Relaxed surfaces of WOCl4 (I4)

Miller indices refer to the conventional cell with roughly a = 8.3 Å, c = 4.0 Å. A slab's termination, or an adsorbate's site, needn't be the most stable one. Unless it was free, the lattice is the bulk crystal's, which may come from another functional.

A (110) slab (12 Cl, 3 O and 3 W atoms), relaxed in r2SCAN+rVV10:
18
Lattice="3.9005 0 0 1.9502 5.9603 0 0 0 30.6048" pbc="T T F"
Cl 4.224 1.099 7.353
Cl 2.273 3.971 8.2
W 1.983 5.942 9.333
O 4.153 5.944 9.339
Cl 4.225 1.956 10.458
Cl 2.273 4.809 11.304
Cl 2.274 1.127 13.328
Cl 4.225 3.987 14.174
O 0.253 0 15.302
W 1.984 0 15.302
Cl 2.275 1.974 16.431
Cl 4.224 4.833 17.277
Cl 4.223 1.151 19.301
Cl 2.275 4.004 20.147
W 0.033 0.018 21.272
O 2.203 0.017 21.266
Cl 4.223 1.989 22.404
Cl 2.273 4.861 23.252

A (100) slab (16 Cl, 4 O and 4 W atoms), relaxed in r2SCAN+rVV10:
24
Lattice="3.9005 0 0 0 8.4292 0 0 0 31.7732" pbc="T T F"
Cl 0.325 7.858 7.312
Cl 0.325 2.208 8.921
W 0.035 0.011 9.511
O 2.206 0.013 9.518
Cl 0.323 6.237 10.078
Cl 2.272 3.615 11.582
Cl 0.325 0.586 11.709
Cl 2.272 6.406 13.173
O 0.251 4.213 13.776
W 1.982 4.213 13.775
Cl 2.272 2.017 14.369
Cl 0.322 7.834 15.805
Cl 2.273 4.81 15.968
Cl 0.322 2.197 17.404
W 0.031 0.002 17.999
O 2.201 0.002 17.997
Cl 0.322 6.238 18.6
Cl 2.276 3.629 20.064
Cl 0.322 0.599 20.191
Cl 2.273 6.407 21.695
O 0.255 4.202 22.255
W 1.985 4.204 22.262
Cl 2.276 2.007 22.852
Cl 2.275 4.786 24.461

A (310) slab (20 Cl, 5 O and 5 W atoms), relaxed in r2SCAN+rVV10:
30
Lattice="3.9005 0 0 1.9502 13.3277 0 0 0 29.9421" pbc="T T F"
Cl 0.327 0.271 7.329
Cl 2.275 11.17 9.424
W 0.037 0.11 9.597
O 2.208 0.111 9.604
Cl 4.228 2.38 9.752
Cl 4.222 8.154 10.001
Cl 2.277 13.263 11.863
Cl 4.22 5.75 12.124
O 2.201 8.023 12.275
W 3.931 8.021 12.27
Cl 4.222 10.291 12.407
Cl 2.273 2.808 12.705
Cl 4.221 7.874 14.539
Cl 2.27 0.395 14.831
W 1.981 2.666 14.971
O 4.15 2.666 14.971
Cl 2.27 4.936 15.111
Cl 2.271 10.784 15.403
Cl 2.273 2.523 17.237
Cl 2.271 8.368 17.536
W 1.981 10.638 17.672
O 4.151 10.635 17.667
Cl 2.27 12.909 17.819
Cl 4.227 5.396 18.079
Cl 2.272 10.505 19.942
Cl 4.228 2.951 20.19
O 2.208 5.22 20.338
W 3.938 5.221 20.345
Cl 4.225 7.489 20.518
Cl 4.228 5.061 22.613

A (210) slab (24 Cl, 6 O and 6 W atoms), relaxed in r2SCAN+rVV10:
36
Lattice="3.9005 0 0 0 18.8482 0 0 0 28.6216" pbc="T T F"
Cl 0.327 0.73 7.503
Cl 2.274 13.79 9.224
Cl 0.326 16.841 9.17
W 0.038 0.2 9.714
O 2.208 0.2 9.722
Cl 0.329 2.415 10.234
Cl 2.271 11.065 10.915
Cl 0.321 7.973 10.972
O 0.253 13.28 11.444
W 1.983 13.278 11.439
Cl 0.327 18.506 11.922
Cl 2.273 15.493 11.953
Cl 0.318 5.297 12.757
Cl 2.27 2.351 13.196
W 0.029 7.529 13.202
O 2.199 7.533 13.203
Cl 0.319 9.757 13.66
Cl 2.273 12.756 13.652
Cl 0.323 15.516 14.969
Cl 2.269 18.516 14.962
O 0.249 1.892 15.418
W 1.979 1.895 15.42
Cl 0.32 7.073 15.425
Cl 2.268 4.127 15.864
Cl 2.278 9.766 16.7
Cl 0.323 12.779 16.669
W 0.033 14.994 17.182
O 2.203 14.992 17.177
Cl 2.272 1.451 17.649
Cl 0.321 17.207 17.706
Cl 2.279 7.009 18.387
O 0.258 9.224 18.899
W 1.988 9.224 18.908
Cl 0.324 14.483 19.398
Cl 2.277 11.431 19.452
Cl 2.278 8.694 21.119

A (120) slab (24 Cl, 6 O and 6 W atoms), relaxed in r2SCAN+rVV10:
36
Lattice="3.9005 0 0 0 18.8482 0 0 0 27.5586" pbc="T T F"
Cl 0.322 5.842 7.444
Cl 0.324 9.053 7.55
W 0.033 7.395 9.106
O 2.204 7.4 9.111
Cl 2.271 11.592 9.246
Cl 2.272 14.798 9.365
Cl 0.322 5.721 10.645
Cl 0.323 8.939 10.773
O 0.251 13.134 10.922
W 1.981 13.135 10.917
Cl 0.326 17.371 11.036
Cl 0.325 1.733 11.231
Cl 2.271 11.464 12.459
Cl 2.273 14.684 12.58
W 0.036 0.028 12.74
O 2.206 0.028 12.743
Cl 2.277 4.125 13.116
Cl 2.275 7.33 13.312
Cl 0.324 17.172 14.247
Cl 0.327 1.529 14.443
O 0.256 5.626 14.816
W 1.986 5.627 14.819
Cl 0.322 9.819 14.978
Cl 0.321 13.039 15.1
Cl 2.275 3.921 16.327
Cl 2.276 7.132 16.523
W 0.031 11.368 16.642
O 2.201 11.368 16.637
Cl 2.273 15.563 16.785
Cl 2.273 18.781 16.914
Cl 0.322 9.705 18.193
Cl 0.32 12.91 18.312
O 0.254 17.103 18.448
W 1.984 17.107 18.453
Cl 2.275 15.45 20.009
Cl 2.272 18.66 20.115

A (130) slab (20 Cl, 5 O and 5 W atoms), relaxed in r2SCAN+rVV10:
30
Lattice="3.9005 0 0 1.9502 13.3277 0 0 0 29.1905" pbc="T T F"
Cl 4.224 6.643 7.327
Cl 4.225 9.797 7.928
O 2.205 7.923 9.215
W 3.935 7.919 9.209
Cl 2.273 12.068 10.005
Cl 4.223 6.028 10.473
Cl 0.324 1.888 10.64
Cl 4.224 9.192 11.092
W 1.984 13.322 11.902
O 4.154 13.322 11.906
Cl 2.273 4.057 12.715
Cl 2.273 11.422 13.153
Cl 2.271 7.214 13.319
Cl 0.324 1.247 13.798
W 1.981 5.331 14.595
O 4.151 5.331 14.595
Cl 4.225 9.415 15.392
Cl 2.271 3.448 15.871
Cl 4.223 12.568 16.037
Cl 2.273 6.605 16.475
O 2.204 10.668 17.284
W 3.935 10.668 17.289
Cl 0.324 1.47 18.098
Cl 4.224 8.774 18.551
Cl 4.223 4.634 18.717
Cl 4.224 11.921 19.186
O 2.205 2.74 19.975
W 3.935 2.743 19.982
Cl 0.325 0.865 21.263
Cl 4.224 4.019 21.864
